Relaxed structures from a DFT study of interstitial O in amorphous In-Ga-Zn oxide (In:Ga:Zn = 2:1:3)

They can include metastable forms and reference structures, such as a clean host or a free molecule. Learned potentials proposed many of the starting structures, and made any amorphous part.

A periodic cell (Ga12In24O91Zn36), relaxed in r2SCAN:
163
Lattice="12.6289 0 0 0 12.6289 0 0 0 12.6289" pbc="T T T"
O 4.966 7.883 0.03
O 4.531 1.23 0.087
O 8.416 2.699 0.111
O 10.365 4.899 0.543
Zn 4.233 5.25 0.521
Zn 11.757 11.906 0.528
O 5.845 4.177 0.593
O 0.278 6.997 0.712
O 0.643 3.702 0.841
O 7.695 7.115 0.787
O 8.597 10.367 0.753
O 0.589 0.565 0.898
Zn 11.827 8.724 1.099
In 6.598 11.351 1.101
Zn 9.105 1.348 1.229
Zn 9.033 5.947 1.644
O 1.921 10.147 1.701
Zn 1.43 2.216 1.798
In 1.444 5.577 1.818
In 11.45 3.688 1.94
Zn 4.496 1.104 1.994
In 5.869 7.861 2.038
Zn 1.69 12.04 2.054
O 4.965 5.939 2.246
O 8.11 0.01 2.289
O 6.135 2.207 2.302
O 10.892 11.755 2.282
Ga 9.198 11.106 2.386
Ga 6.144 4.155 2.492
O 6.634 9.805 2.569
O 2.749 1.128 2.728
O 10.054 2.304 2.727
O 5.414 12.14 2.725
O 7.903 4.689 2.877
Ga 2.416 8.913 3.028
O 11.824 8.853 2.986
O 2.579 4.179 3.081
O 12.418 5.129 3.128
O 9.794 6.889 3.112
O 2.238 7.062 3.124
O 4.236 8.976 3.115
O 0.094 2.401 3.237
Zn 11.709 6.883 3.437
In 11.525 0.731 3.457
Ga 4.953 10.595 3.691
O 0.608 12.078 3.685
In 6.726 0.833 3.872
O 6.75 7.508 3.894
Zn 8.992 3.384 4.013
O 9.049 10.254 3.977
Zn 3.779 2.722 4.136
O 5.133 4.104 4.106
In 3.829 5.846 4.064
Zn 12.586 10.311 4.184
Ga 7.518 9.164 4.271
In 0.979 3.917 4.544
In 8.325 6.233 4.496
Zn 10.378 8.709 4.481
O 3.451 11.365 4.525
In 2.164 0.404 4.742
O 1.586 9.297 4.666
O 4.912 1.342 5.051
O 7.594 2.478 5.079
O 6.052 10.021 5.195
O 9.684 4.688 5.338
O 10.938 0.422 5.402
O 2.257 2.388 5.416
O 12.02 6.909 5.361
O 8.77 8.127 5.446
O 7.813 12.423 5.443
O 2.16 5.505 5.6
Zn 6.109 3.721 5.743
O 11.371 9.96 5.682
Zn 9.895 11.344 5.698
In 1.367 7.495 5.755
O 12.179 3.372 5.983
O 7.157 5.307 5.971
O 4.638 6.477 5.972
Zn 11.402 5.229 6.107
Zn 5.064 8.461 6.112
In 2.705 10.585 6.323
Ga 8.057 1.335 6.481
O 1.367 12.161 6.498
Ga 11.358 1.813 6.573
O 3.262 8.674 6.732
In 6.782 11.155 6.931
Zn 8.672 4.62 7.019
In 4.65 1.245 7.12
O 9.643 1.851 7.215
Zn 6.406 6.57 7.153
O 8.88 10.54 7.165
Zn 1.559 2.502 7.277
O 4.938 3.506 7.327
In 3.528 5.245 7.346
O 4.62 11.574 7.283
O 6.621 8.535 7.433
Zn 8.732 8.49 7.353
Zn 11.837 9.168 7.413
O 6.708 0.829 7.699
O 0.79 7.967 7.728
O 11.548 5.451 8.046
O 8.623 6.43 8.03
O 12.529 1.626 8.05
O 1.892 4.203 8.249
O 2.956 1.447 8.268
O 7.938 3.539 8.356
In 0.598 12.158 8.51
O 10.443 8.329 8.642
Zn 2.59 8.611 8.654
O 2.236 10.699 8.662
Ga 10.291 6.5 8.837
O 11.827 10.617 8.774
O 5.738 5.929 8.857
In 0.752 6.073 8.931
Zn 9.039 2.183 9.031
O 2.846 6.665 9.016
Zn 9.245 10.969 8.995
Ga 4.003 11.132 8.994
O 7.07 10.949 9.072
In 6.084 3.816 9.284
Zn 6.392 9.109 9.31
Zn 3.04 2.868 9.579
O 4.469 9.409 9.574
O 9.183 0.293 9.74
Zn 12.482 3.021 9.672
Zn 7.577 6.395 9.722
In 6.781 0.176 9.91
O 4.654 12.419 10.103
Zn 4.238 6.043 10.181
O 10.575 2.657 10.319
O 12.394 0.16 10.44
O 6.559 2.131 10.405
O 4.251 4.093 10.372
O 9.94 5.869 10.543
O 0.107 7.534 10.501
In 11.507 9.33 10.463
O 0.112 4.816 10.597
O 7.386 8.095 10.576
Ga 10.722 0.812 10.701
O 1.507 2.429 10.745
O 9.584 10.245 10.765
O 7.435 4.815 10.865
In 9.301 4.02 11.429
O 2.461 8.928 11.549
Zn 4.377 9.298 11.505
Zn 1.175 0.782 11.656
Zn 1.513 4.066 11.744
In 11.56 6.228 11.837
O 5.1 6.624 11.896
Zn 1.627 7.285 11.859
Zn 8.911 11.7 11.86
O 2.372 11.868 11.881
Ga 4.169 12.29 11.869
In 8.632 8.627 12.1
O 7.166 12.578 12.074
O 10.612 8.12 12.303
Zn 6.834 5.741 12.394
O 12.437 10.216 12.375
O 10.288 0.374 12.454
In 6.401 2.232 12.48
O 2.489 5.584 12.524
Ga 1.675 10.258 12.465
O 4.917 10.78 12.617

A periodic cell (Ga12In24O91Zn36), relaxed in HSE06:
163
Lattice="12.6289 0 0 0 12.6289 0 0 0 12.6289" pbc="T T T"
O 5.014 7.876 0.019
O 4.549 1.221 0.089
O 8.405 2.691 0.102
O 10.367 4.891 0.543
Zn 4.232 5.271 0.543
Zn 11.755 11.917 0.533
O 5.837 4.173 0.605
O 0.256 6.974 0.712
O 7.703 7.108 0.774
O 8.594 10.366 0.755
O 0.611 0.549 0.883
O 0.635 3.692 0.852
Zn 11.83 8.718 1.09
In 6.598 11.355 1.106
Zn 9.105 1.355 1.234
Zn 9.03 5.951 1.653
O 1.921 10.145 1.707
Zn 1.416 2.193 1.804
In 1.433 5.566 1.82
In 11.453 3.688 1.941
Zn 4.503 1.088 1.992
In 5.876 7.863 2.043
Zn 1.688 12.036 2.068
O 8.097 0.014 2.286
O 6.125 2.21 2.322
O 4.971 5.949 2.258
O 10.871 11.791 2.278
Ga 9.187 11.12 2.385
Ga 6.141 4.152 2.5
O 6.634 9.806 2.56
O 2.759 1.13 2.742
O 10.058 2.321 2.725
O 5.426 12.137 2.738
O 7.891 4.698 2.884
Ga 2.428 8.903 3.022
O 11.812 8.851 2.981
O 2.561 4.186 3.087
O 12.416 5.117 3.125
O 9.793 6.883 3.122
O 2.258 7.055 3.087
O 4.243 8.987 3.109
O 0.081 2.389 3.232
Zn 11.706 6.874 3.439
In 11.516 0.733 3.469
Ga 4.954 10.597 3.696
O 0.597 12.076 3.69
In 6.716 0.843 3.881
O 6.767 7.522 3.882
Zn 8.983 3.401 4.018
O 9.045 10.266 3.971
Zn 3.768 2.712 4.144
O 5.111 4.106 4.1
In 3.813 5.837 4.056
Zn 12.601 10.289 4.193
Ga 7.519 9.177 4.266
In 0.97 3.904 4.535
In 8.323 6.247 4.499
Zn 10.371 8.722 4.468
O 3.451 11.371 4.534
In 2.148 0.391 4.742
O 1.599 9.272 4.657
O 4.917 1.351 5.066
O 7.588 2.487 5.081
O 6.057 10.028 5.194
O 9.672 4.706 5.344
O 10.944 0.421 5.403
O 2.233 2.37 5.402
O 12.031 6.904 5.353
O 8.768 8.139 5.436
O 7.785 12.446 5.451
O 2.144 5.509 5.587
Zn 6.1 3.741 5.734
O 11.376 9.952 5.686
Zn 9.91 11.335 5.715
In 1.36 7.493 5.755
O 12.162 3.37 5.957
O 7.147 5.329 5.959
O 4.611 6.472 5.969
Zn 11.396 5.231 6.109
Zn 5.069 8.462 6.111
In 2.736 10.603 6.336
Ga 8.043 1.357 6.488
O 1.381 12.15 6.502
Ga 11.358 1.815 6.569
O 3.271 8.698 6.726
In 6.783 11.177 6.924
Zn 8.649 4.642 7.02
In 4.667 1.256 7.121
O 9.645 1.836 7.206
Zn 6.376 6.554 7.163
O 8.865 10.548 7.169
Zn 1.574 2.48 7.275
O 4.926 3.532 7.321
In 3.497 5.23 7.319
Zn 8.721 8.483 7.344
O 4.634 11.576 7.289
O 6.616 8.516 7.436
Zn 11.845 9.157 7.424
O 6.702 0.836 7.706
O 0.807 7.951 7.721
O 12.538 1.615 8.031
O 11.566 5.472 8.046
O 8.643 6.421 8.038
O 1.883 4.197 8.237
O 2.989 1.458 8.258
O 7.907 3.501 8.312
In 0.599 12.141 8.501
O 10.443 8.329 8.643
Zn 2.608 8.604 8.633
O 2.253 10.713 8.658
Ga 10.305 6.504 8.841
O 11.874 10.592 8.792
O 5.782 5.929 8.888
In 0.76 6.074 8.935
Zn 9.05 2.188 9.018
O 2.855 6.646 8.996
Zn 9.197 10.971 9.009
Ga 4.018 11.129 8.997
O 7.055 10.965 9.062
In 6.094 3.818 9.281
Zn 6.392 9.11 9.307
Zn 3.038 2.879 9.574
O 4.472 9.414 9.592
O 9.175 0.297 9.742
Zn 12.49 3.015 9.677
Zn 7.601 6.399 9.735
In 6.773 0.183 9.917
O 4.661 12.412 10.109
Zn 4.257 6.036 10.162
O 10.566 2.657 10.32
O 12.39 0.183 10.411
O 6.545 2.132 10.406
O 4.268 4.093 10.353
O 9.958 5.851 10.538
O 0.101 7.535 10.502
In 11.499 9.326 10.464
O 0.116 4.825 10.595
O 7.413 8.111 10.572
Ga 10.714 0.81 10.693
O 1.513 2.432 10.748
O 9.591 10.247 10.767
O 7.462 4.807 10.871
In 9.312 4.016 11.447
Zn 4.366 9.3 11.528
Zn 1.182 0.764 11.632
O 2.462 8.914 11.597
Zn 1.491 4.065 11.758
In 11.553 6.231 11.83
O 5.097 6.637 11.915
Zn 1.609 7.278 11.873
Zn 8.909 11.699 11.866
O 2.385 11.857 11.871
Ga 4.18 12.287 11.87
In 8.633 8.63 12.108
O 7.16 12.565 12.068
O 10.606 8.12 12.291
O 10.289 0.375 12.441
Zn 6.823 5.729 12.392
O 12.439 10.22 12.377
In 6.395 2.245 12.471
O 2.482 5.576 12.544
Ga 1.673 10.262 12.474
O 4.925 10.788 12.626

A periodic cell (Ga12In24O91Zn36, charge -1, net moment 1 μB), relaxed in r2SCAN:
163
Lattice="12.6289 0 0 0 12.6289 0 0 0 12.6289" pbc="T T T"
O 4.587 1.149 0.058
O 8.352 2.737 0.114
O 5.755 4.338 0.54
O 10.333 4.907 0.536
Zn 11.779 11.901 0.513
Zn 4.271 5.879 0.566
O 0.268 6.997 0.718
O 7.6 7.16 0.743
O 0.64 3.709 0.822
O 4.314 8.014 0.784
O 8.605 10.345 0.774
O 0.601 0.568 0.904
Zn 11.824 8.721 1.113
In 6.593 11.339 1.092
Zn 9.046 1.357 1.186
Zn 8.931 5.946 1.593
O 2.032 10.129 1.711
Zn 1.432 2.231 1.798
In 1.449 5.575 1.805
In 11.44 3.7 1.918
Zn 4.502 1.121 1.962
Zn 1.729 12.031 2.017
O 6.116 2.261 2.245
In 5.889 7.931 2.169
O 8.11 0.016 2.291
O 10.888 11.746 2.254
Ga 6.08 4.227 2.439
O 5.053 5.955 2.378
Ga 9.193 11.105 2.397
O 6.662 9.868 2.647
O 2.761 1.146 2.729
O 10.037 2.312 2.685
O 5.408 12.16 2.716
O 7.862 4.715 2.856
O 9.757 6.879 3.038
O 11.813 8.86 3.003
O 2.54 4.18 3.082
O 12.404 5.136 3.114
O 2.264 7.056 3.118
Ga 2.493 8.899 3.055
O 0.078 2.404 3.221
In 11.513 0.731 3.405
Zn 11.657 6.875 3.406
O 4.278 8.98 3.431
O 0.608 12.065 3.63
Ga 4.987 10.666 3.777
In 6.747 0.872 3.85
Zn 8.97 3.412 3.956
O 6.772 7.583 4.011
O 9.099 10.293 4.017
Zn 3.768 2.66 4.121
O 5.086 4.055 4.094
In 3.795 5.802 4.088
Zn 12.614 10.313 4.196
Ga 7.577 9.226 4.348
In 0.959 3.915 4.533
In 8.344 6.255 4.479
Zn 10.452 8.732 4.557
O 3.468 11.422 4.591
In 2.102 0.383 4.744
O 1.602 9.296 4.67
O 4.957 1.333 5.052
O 7.605 2.511 5.056
O 9.695 4.696 5.302
O 11.996 6.937 5.337
O 6.115 10.094 5.258
O 10.988 0.43 5.366
O 2.235 2.363 5.397
O 8.846 8.13 5.466
O 7.837 12.493 5.458
O 2.118 5.497 5.615
Zn 6.086 3.712 5.709
O 11.416 10.009 5.722
Zn 9.913 11.395 5.718
In 1.359 7.502 5.759
O 7.148 5.302 5.92
O 12.177 3.376 5.989
O 4.606 6.456 5.964
Zn 5.068 8.468 6.02
Zn 11.397 5.247 6.098
In 2.722 10.58 6.366
Ga 8.024 1.421 6.518
O 1.319 12.111 6.488
Ga 11.367 1.804 6.564
O 3.295 8.67 6.752
Zn 8.659 4.623 6.975
In 6.814 11.233 6.96
In 4.624 1.19 7.106
Zn 6.361 6.559 7.082
O 9.672 1.766 7.231
O 8.896 10.56 7.171
Zn 1.531 2.498 7.251
O 4.898 3.448 7.276
In 3.519 5.21 7.348
O 4.625 11.544 7.319
O 6.638 8.483 7.424
Zn 8.726 8.496 7.371
Zn 11.858 9.179 7.442
O 6.683 0.801 7.713
O 0.801 7.966 7.733
O 11.552 5.458 8.035
O 8.644 6.358 8.014
O 12.523 1.618 8.057
O 7.868 3.373 8.145
O 2.896 1.368 8.221
O 1.874 4.162 8.244
In 0.631 12.159 8.523
O 10.425 8.327 8.629
Zn 2.653 8.578 8.691
O 2.26 10.692 8.676
O 5.709 5.843 8.765
Ga 10.291 6.498 8.843
O 11.859 10.612 8.811
In 0.753 6.057 8.923
Zn 9.054 2.182 9.028
O 2.837 6.607 8.986
Zn 9.252 10.965 9.01
Ga 4.038 11.073 9.042
O 7.085 10.94 9.088
In 6.088 3.751 9.198
Zn 6.375 9.1 9.293
Zn 3.016 2.767 9.54
Zn 7.511 6.395 9.631
O 4.482 9.364 9.646
O 9.202 0.281 9.746
Zn 12.495 3.014 9.688
In 6.796 0.161 9.96
O 4.659 12.426 10.096
Zn 4.208 5.906 10.158
O 10.555 2.665 10.319
O 4.262 3.962 10.277
O 6.649 2.142 10.401
O 12.415 0.167 10.457
O 9.959 5.849 10.542
O 0.081 7.511 10.491
O 7.469 8.096 10.5
In 11.533 9.324 10.486
O 0.139 4.802 10.603
Ga 10.733 0.814 10.701
O 1.518 2.41 10.767
O 7.412 4.822 10.791
O 9.617 10.242 10.781
In 9.258 4.036 11.436
O 2.448 8.905 11.444
O 5.056 6.852 11.577
Zn 4.449 8.892 11.634
Zn 1.222 0.752 11.67
Zn 1.577 4.066 11.741
In 11.563 6.209 11.843
Zn 1.615 7.28 11.847
Zn 8.942 11.684 11.883
Ga 4.241 12.175 11.867
O 2.423 11.847 11.967
In 8.64 8.627 12.087
O 7.213 12.544 12.077
Zn 6.677 5.884 12.213
O 10.617 8.114 12.31
In 6.306 2.399 12.449
O 12.49 10.2 12.405
O 10.304 0.39 12.457
O 2.497 5.612 12.508
Ga 1.747 10.198 12.472
O 5.034 10.643 12.502

A periodic cell (Ga12In24O91Zn36, charge -1, net moment 1 μB), relaxed in HSE06:
163
Lattice="12.6289 0 0 0 12.6289 0 0 0 12.6289" pbc="T T T"
O 4.609 1.145 0.057
O 8.341 2.716 0.091
O 10.33 4.897 0.533
Zn 11.777 11.909 0.525
O 5.755 4.333 0.555
Zn 4.262 5.834 0.572
O 0.243 6.974 0.719
O 0.627 3.698 0.835
O 7.606 7.167 0.75
O 4.341 8.033 0.795
O 8.61 10.341 0.779
O 0.62 0.553 0.89
Zn 11.826 8.713 1.101
In 6.595 11.331 1.093
Zn 9.047 1.362 1.189
Zn 8.928 5.946 1.603
O 2.025 10.127 1.716
Zn 1.415 2.208 1.805
In 1.433 5.567 1.814
In 11.438 3.699 1.916
Zn 4.508 1.104 1.955
Zn 1.725 12.027 2.033
In 5.905 7.919 2.18
O 8.094 0.019 2.284
O 6.101 2.264 2.266
O 10.867 11.784 2.257
O 5.048 5.957 2.383
Ga 9.182 11.119 2.398
Ga 6.074 4.227 2.451
O 6.669 9.86 2.639
O 2.769 1.145 2.737
O 10.038 2.328 2.683
O 5.417 12.15 2.721
O 7.849 4.723 2.866
O 11.8 8.856 2.995
O 2.522 4.186 3.091
O 12.398 5.121 3.112
O 9.752 6.87 3.052
O 2.275 7.05 3.094
Ga 2.5 8.892 3.053
O 0.062 2.394 3.218
In 11.504 0.735 3.425
Zn 11.651 6.864 3.405
O 4.283 8.989 3.414
O 0.598 12.068 3.639
In 6.73 0.879 3.849
Ga 4.986 10.664 3.778
Zn 8.961 3.427 3.963
O 6.776 7.59 4.017
O 9.096 10.302 4.011
Zn 3.758 2.656 4.129
O 5.065 4.06 4.093
In 3.781 5.798 4.083
Zn 12.626 10.294 4.197
Ga 7.576 9.236 4.344
In 0.952 3.902 4.527
In 8.342 6.266 4.489
Zn 10.446 8.739 4.541
O 3.466 11.424 4.594
In 2.098 0.373 4.743
O 1.608 9.273 4.663
O 4.955 1.338 5.061
O 7.598 2.509 5.054
O 9.682 4.712 5.31
O 12.002 6.933 5.327
O 6.118 10.101 5.253
O 10.98 0.43 5.373
O 2.212 2.347 5.384
O 7.806 12.495 5.446
O 8.843 8.143 5.453
O 2.105 5.501 5.604
Zn 6.082 3.728 5.7
O 11.424 9.995 5.723
Zn 9.932 11.371 5.727
In 1.347 7.496 5.752
O 7.146 5.315 5.917
O 12.159 3.377 5.961
O 4.584 6.446 5.965
Zn 5.079 8.465 6.017
Zn 11.392 5.249 6.099
In 2.746 10.599 6.375
Ga 8.027 1.409 6.495
O 1.335 12.109 6.491
Ga 11.366 1.81 6.56
O 3.308 8.696 6.737
Zn 8.644 4.637 6.984
In 6.813 11.244 6.952
In 4.653 1.208 7.107
Zn 6.337 6.543 7.096
O 9.663 1.796 7.204
O 8.883 10.565 7.172
Zn 1.552 2.471 7.254
O 4.904 3.475 7.278
In 3.494 5.194 7.328
O 4.643 11.559 7.32
O 6.633 8.471 7.42
Zn 8.721 8.484 7.36
Zn 11.87 9.167 7.451
O 6.698 0.818 7.709
O 0.822 7.951 7.721
O 12.53 1.605 8.034
O 11.574 5.481 8.032
O 8.665 6.376 8.016
O 2.943 1.388 8.215
O 7.883 3.409 8.194
O 1.868 4.155 8.231
In 0.626 12.141 8.511
O 10.435 8.328 8.634
Zn 2.681 8.565 8.656
O 2.276 10.711 8.662
O 5.757 5.852 8.798
Ga 10.309 6.502 8.843
O 11.901 10.588 8.826
In 0.764 6.06 8.927
Zn 9.063 2.176 9.012
O 2.849 6.588 8.961
Zn 9.211 10.965 9.021
Ga 4.048 11.077 9.035
O 7.072 10.954 9.075
In 6.096 3.764 9.209
Zn 6.38 9.097 9.287
Zn 3.02 2.787 9.543
Zn 7.547 6.393 9.646
O 4.482 9.366 9.636
O 9.204 0.286 9.737
Zn 12.501 3.009 9.698
In 6.789 0.164 9.968
Zn 4.239 5.925 10.148
O 4.668 12.411 10.101
O 10.553 2.662 10.323
O 4.276 3.978 10.268
O 12.415 0.189 10.426
O 6.609 2.135 10.403
O 9.974 5.83 10.531
O 0.077 7.51 10.494
O 7.469 8.102 10.518
In 11.526 9.315 10.483
O 0.144 4.812 10.6
Ga 10.73 0.813 10.693
O 1.525 2.415 10.769
O 7.431 4.828 10.824
O 9.622 10.236 10.778
In 9.262 4.031 11.443
O 2.444 8.899 11.482
Zn 1.225 0.738 11.649
O 5.027 6.854 11.624
Zn 4.439 8.91 11.629
Zn 1.551 4.066 11.758
In 11.554 6.209 11.835
Zn 1.602 7.276 11.866
Zn 8.947 11.674 11.888
Ga 4.249 12.175 11.867
O 2.433 11.842 11.956
In 8.64 8.629 12.095
O 7.211 12.504 12.061
Zn 6.662 5.905 12.214
O 10.608 8.111 12.296
O 10.306 0.384 12.443
In 6.295 2.422 12.439
O 12.489 10.203 12.407
O 2.478 5.605 12.542
Ga 1.743 10.208 12.477
O 5.034 10.652 12.515

A periodic cell (Ga12In24O91Zn36, charge -1, net moment 1 μB), relaxed in r2SCAN:
163
Lattice="12.6289 0 0 0 12.6289 0 0 0 12.6289" pbc="T T T"
O 4.472 1.25 0.024
O 8.327 2.672 0.072
O 6.221 9.156 0.121
O 4.627 10.808 0.211
O 10.344 4.854 0.488
Zn 4.23 5.598 0.479
Zn 11.771 11.878 0.537
O 5.746 4.311 0.576
O 0.195 6.976 0.714
O 7.68 7.063 0.741
O 0.636 3.696 0.821
O 8.716 10.351 0.837
O 0.6 0.568 0.892
Zn 11.764 8.723 1.077
In 6.575 11.197 1.069
Zn 9.046 1.351 1.201
Zn 8.99 5.886 1.568
O 1.907 10.202 1.75
Zn 1.436 2.229 1.785
In 1.432 5.596 1.799
Zn 4.505 1.058 1.925
In 11.453 3.697 1.913
In 6.009 8.024 2.028
Zn 1.699 12.082 2.067
O 6.135 2.209 2.204
O 4.91 6.24 2.184
O 8.141 0.016 2.304
O 10.923 11.761 2.301
Ga 6.172 4.13 2.397
Ga 9.216 11.113 2.463
O 2.778 1.177 2.732
O 10.06 2.308 2.678
O 5.428 12.156 2.699
O 7.903 4.666 2.828
O 6.752 9.945 2.777
O 9.787 6.821 3.021
O 11.807 8.872 2.977
Ga 2.474 8.961 3.028
O 2.575 4.23 3.063
O 12.416 5.133 3.117
O 2.205 7.12 3.114
O 4.293 9.063 3.096
O 0.102 2.416 3.227
Zn 11.685 6.893 3.335
In 11.528 0.752 3.447
Ga 5.03 10.642 3.748
O 0.628 12.112 3.702
In 6.75 0.837 3.804
O 6.825 7.562 3.897
Zn 9.009 3.386 3.963
O 5.131 4.16 3.964
In 3.843 5.917 3.996
Zn 3.776 2.745 4.051
O 9.162 10.273 4.075
Zn 12.61 10.324 4.149
In 8.352 6.23 4.447
Ga 7.607 9.198 4.371
In 0.994 3.935 4.529
Zn 10.505 8.672 4.622
O 3.526 11.426 4.592
O 1.628 9.341 4.664
In 2.177 0.416 4.761
O 4.97 1.438 5.026
O 7.618 2.471 5.014
O 9.709 4.68 5.286
O 11.969 6.978 5.294
O 6.082 10.014 5.282
O 10.948 0.437 5.398
O 2.278 2.406 5.391
O 7.787 12.423 5.421
O 8.848 8.094 5.47
Zn 6.071 3.676 5.625
O 2.151 5.537 5.575
In 1.348 7.514 5.7
O 11.476 9.992 5.735
Zn 9.963 11.334 5.724
O 7.166 5.242 5.884
O 4.654 6.472 5.911
O 12.191 3.39 5.967
Zn 11.405 5.264 6.056
Zn 5.1 8.45 6.128
Ga 8.055 1.333 6.433
In 2.738 10.593 6.351
O 1.381 12.159 6.517
Ga 11.36 1.836 6.561
O 3.299 8.675 6.723
Zn 8.676 4.558 6.95
In 6.797 11.193 6.949
In 4.653 1.225 7.094
Zn 6.432 6.51 7.07
O 9.629 1.901 7.167
O 4.94 3.47 7.248
O 8.898 10.545 7.169
Zn 1.551 2.503 7.25
In 3.556 5.245 7.312
O 4.632 11.562 7.329
O 6.657 8.45 7.44
Zn 8.741 8.473 7.381
Zn 11.89 9.166 7.464
O 6.725 0.835 7.689
O 0.817 7.94 7.693
O 8.671 6.367 7.94
O 12.521 1.632 8.038
O 11.586 5.466 7.99
O 2.941 1.413 8.228
O 1.915 4.189 8.208
O 7.96 3.564 8.368
In 0.626 12.145 8.525
O 10.451 8.311 8.638
Zn 2.646 8.561 8.622
O 5.715 5.848 8.743
O 2.268 10.648 8.668
Ga 10.308 6.475 8.797
O 11.874 10.594 8.822
In 0.78 6.051 8.903
Zn 9.026 2.162 9.002
O 2.862 6.624 8.967
Zn 9.203 10.946 9.013
Ga 4.043 11.042 9.044
O 7.053 10.907 9.067
In 6.063 3.757 9.21
Zn 6.389 9.034 9.313
Zn 3.011 2.831 9.539
Zn 7.601 6.282 9.598
O 9.162 0.292 9.71
Zn 12.45 3.004 9.673
O 4.49 9.344 9.673
In 6.801 0.131 9.948
O 4.676 12.374 10.109
Zn 4.258 5.984 10.16
O 10.544 2.642 10.318
O 4.256 4.014 10.305
O 12.371 0.174 10.421
O 6.557 2.099 10.385
O 7.537 7.997 10.421
O 9.941 5.801 10.481
O 0.124 7.538 10.492
In 11.472 9.318 10.498
O 0.108 4.81 10.563
Ga 10.69 0.797 10.696
O 1.488 2.418 10.727
O 9.56 10.26 10.776
O 7.361 4.805 10.855
In 9.226 4.005 11.406
Zn 1.151 0.773 11.644
Zn 1.511 4.058 11.723
O 4.922 6.85 11.727
Zn 4.585 8.864 11.652
In 11.52 6.221 11.802
Zn 1.581 7.274 11.848
O 2.637 8.811 11.846
O 2.331 11.844 11.795
Ga 4.13 12.279 11.841
Zn 8.929 11.665 11.951
In 8.512 8.66 12.11
O 7.133 12.423 12.063
Zn 6.624 5.979 12.165
O 10.551 8.123 12.254
In 6.274 2.382 12.423
O 12.492 10.188 12.38
O 10.298 0.371 12.458
O 2.43 5.585 12.51
Ga 1.759 10.23 12.504

A periodic cell (Ga12In24O91Zn36, charge -1, net moment 1 μB), relaxed in HSE06:
163
Lattice="12.6289 0 0 0 12.6289 0 0 0 12.6289" pbc="T T T"
O 4.516 1.271 0.031
O 8.325 2.687 0.082
O 6.048 9.198 0.141
O 4.64 10.916 0.391
O 10.36 4.871 0.506
Zn 4.242 5.595 0.472
Zn 11.787 11.888 0.531
O 5.777 4.314 0.596
O 0.202 6.968 0.719
O 7.671 7.086 0.701
O 0.636 3.696 0.845
O 8.688 10.334 0.828
O 0.632 0.556 0.877
Zn 11.798 8.727 1.082
In 6.597 11.248 1.113
Zn 9.048 1.357 1.204
Zn 8.984 5.935 1.567
Zn 1.434 2.208 1.789
In 1.433 5.604 1.818
O 1.91 10.19 1.76
Zn 4.557 1.045 1.937
In 11.464 3.706 1.921
In 5.962 8.071 2.032
O 4.819 6.348 2.148
Zn 1.722 12.077 2.067
O 6.195 2.183 2.222
O 8.155 0.008 2.303
O 10.92 11.774 2.284
Ga 6.235 4.062 2.397
Ga 9.226 11.106 2.445
O 2.813 1.189 2.736
O 10.078 2.323 2.67
O 7.927 4.678 2.82
O 6.736 9.954 2.772
O 5.48 12.196 2.797
O 9.778 6.848 3.028
O 11.798 8.877 2.985
O 2.561 4.255 3.086
O 12.415 5.132 3.12
O 2.18 7.132 3.145
Ga 2.472 8.969 3.057
O 0.104 2.405 3.224
O 4.28 9.095 3.18
In 11.525 0.753 3.433
Zn 11.671 6.89 3.359
O 0.624 12.111 3.682
Ga 5.025 10.678 3.785
In 6.81 0.855 3.859
O 5.126 4.177 3.901
O 6.823 7.583 3.869
Zn 3.769 2.745 4.041
Zn 9.033 3.409 3.971
In 3.842 5.927 3.966
O 9.14 10.296 4.067
Zn 12.604 10.326 4.179
In 8.338 6.253 4.432
Ga 7.595 9.214 4.362
In 0.981 3.926 4.528
Zn 10.48 8.707 4.607
O 3.524 11.478 4.631
O 1.62 9.349 4.686
In 2.131 0.415 4.757
O 7.644 2.511 5.027
O 5.024 1.518 5.053
O 9.702 4.718 5.284
O 11.967 6.982 5.303
O 6.106 10.053 5.299
O 10.991 0.437 5.374
O 2.265 2.39 5.38
O 8.83 8.104 5.455
O 7.82 12.523 5.499
Zn 6.039 3.678 5.589
O 2.102 5.533 5.578
In 1.333 7.515 5.687
O 11.447 10.005 5.744
Zn 9.93 11.379 5.736
O 7.132 5.265 5.832
O 12.168 3.384 5.944
O 4.597 6.471 5.893
Zn 11.401 5.267 6.07
Zn 5.105 8.474 6.121
In 2.748 10.621 6.372
O 1.367 12.156 6.52
Ga 8.002 1.479 6.551
Ga 11.375 1.819 6.557
O 3.31 8.709 6.711
Zn 8.623 4.592 6.918
Zn 6.356 6.474 7.043
In 6.811 11.261 6.951
In 4.639 1.222 7.076
O 9.685 1.768 7.228
O 4.883 3.504 7.217
O 8.879 10.543 7.174
Zn 1.569 2.467 7.251
In 3.484 5.207 7.252
O 4.624 11.556 7.343
O 6.654 8.389 7.436
Zn 8.726 8.47 7.361
Zn 11.878 9.149 7.461
O 6.655 0.794 7.716
O 0.831 7.928 7.685
O 12.543 1.622 8.029
O 7.815 3.283 8.037
O 11.6 5.473 8.003
O 8.682 6.282 7.976
O 2.965 1.4 8.226
O 1.89 4.16 8.217
In 0.609 12.124 8.516
O 10.426 8.292 8.619
Zn 2.67 8.539 8.586
O 2.263 10.671 8.671
O 5.776 5.802 8.751
Ga 10.312 6.463 8.812
O 11.894 10.563 8.838
In 0.784 6.05 8.905
O 2.873 6.58 8.926
Zn 9.038 2.175 9.014
Zn 9.188 10.946 9.02
In 6.081 3.718 9.146
O 7.049 10.912 9.06
Ga 4.034 11.047 9.054
Zn 6.388 9.052 9.281
Zn 3.003 2.815 9.543
Zn 7.57 6.324 9.599
O 4.475 9.328 9.643
O 9.153 0.273 9.742
Zn 12.466 3.003 9.66
In 6.792 0.12 9.963
Zn 4.268 5.895 10.101
O 4.694 12.331 10.157
O 10.514 2.65 10.312
O 4.313 3.939 10.285
O 12.364 0.192 10.398
O 6.649 2.106 10.361
O 9.971 5.8 10.503
O 0.132 7.536 10.493
O 7.503 8.024 10.453
In 11.488 9.313 10.505
O 0.111 4.815 10.565
Ga 10.682 0.797 10.692
O 1.488 2.42 10.739
O 7.417 4.771 10.8
O 9.577 10.238 10.777
In 9.258 4.02 11.455
Zn 1.165 0.747 11.618
Zn 4.567 8.729 11.57
Zn 1.481 4.055 11.747
O 4.94 6.762 11.663
In 11.537 6.229 11.807
O 2.36 11.834 11.799
Zn 1.584 7.267 11.865
O 2.647 8.801 11.867
Zn 8.931 11.655 11.938
Ga 4.157 12.275 11.89
Zn 6.652 5.939 12.144
In 8.548 8.65 12.1
O 7.141 12.413 12.063
O 10.575 8.127 12.255
O 10.301 0.365 12.45
In 6.286 2.408 12.38
O 12.518 10.189 12.379
O 2.426 5.574 12.534
Ga 1.786 10.23 12.515
